Relaxed crystal structures

Bi2Te2S (P63mc), relaxed in rev-vdW-DF2:
{"group": "P6_3mc", "cell": {"a": 4.264, "c": 20.29}, "sites": [["Te", "2a", 0, 0, 0.076], ["Bi", "2b", "1/3", "2/3", 0.1648], ["S", "2b", "1/3", "2/3", 0.7509], ["Bi", "2a", 0, 0, 0.3366], ["Te", "2b", "1/3", "2/3", 0.4256]]}

Bi2S3 (P63mc), relaxed in rev-vdW-DF2:
{"group": "P6_3mc", "cell": {"a": 4.034, "c": 18.713}, "sites": [["S", "2a", 0, 0, 0.0738], ["Bi", "2b", "1/3", "2/3", 0.1513], ["S", "2b", "1/3", "2/3", 0.7512], ["Bi", "2a", 0, 0, 0.3511], ["S", "2b", "1/3", "2/3", 0.4285]]}

Bi2TeS2 (P3m1), relaxed in rev-vdW-DF2:
{"group": "P3m1", "cell": {"a": 4.15, "c": 19.457}, "sites": [["S", "1a", 0, 0, 0.0683], ["Bi", "1b", "1/3", "2/3", 0.1389], ["S", "1c", "2/3", "1/3", 0.2327], ["Bi", "1a", 0, 0, 0.3249], ["Te", "1b", "1/3", "2/3", 0.4207], ["Te", "1a", 0, 0, 0.5803], ["Bi", "1c", "2/3", "1/3", 0.6759], ["S", "1b", "1/3", "2/3", 0.768], ["Bi", "1a", 0, 0, 0.8617], ["S", "1c", "2/3", "1/3", 0.9321]]}

Bi2Te2S (P-3c1), relaxed in rev-vdW-DF2:
{"group": "P-3c1", "cell": {"a": 11.259, "c": 21.145}, "sites": [["S", "2b", 0, 0, 0], ["S", "12g", 0.287, 0.8577, -0.0006], ["Bi", "4d", "1/3", "2/3", 0.0831], ["Bi", "12g", 0.1908, 0.2395, 0.0817], ["Bi", "12g", 0.4776, 0.096, 0.0831], ["Te", "4d", "1/3", "2/3", 0.8305], ["Te", "12g", 0.812, 0.7617, 0.1666], ["Te", "12g", 0.5234, 0.9033, 0.1686]]}

Bi2S3 (P-3c1), relaxed in rev-vdW-DF2:
{"group": "P-3c1", "cell": {"a": 10.645, "c": 19.588}, "sites": [["S", "2b", 0, 0, 0], ["S", "12g", 0.2867, 0.8578, -0.0007], ["Bi", "4d", "1/3", "2/3", 0.0967], ["Bi", "12g", 0.1909, 0.2394, 0.0949], ["Bi", "12g", 0.4769, 0.0959, 0.0961], ["S", "4d", "1/3", "2/3", 0.8287], ["S", "12g", 0.8122, 0.7612, 0.1687], ["S", "12g", 0.5229, 0.9032, 0.1708]]}

Bi2TeS2 (Pnma), relaxed in rev-vdW-DF2:
{"group": "Pnma", "cell": {"a": 12.086, "b": 4.139, "c": 11.324}, "sites": [["Bi", "4c", 0.0057, 0.25, 0.1641], ["Bi", "4c", 0.3486, 0.25, 0.9788], ["S", "4c", 0.04, 0.25, 0.6306], ["Te", "4c", 0.2295, 0.25, 0.2996], ["S", "4c", 0.3878, 0.25, 0.5564]]}
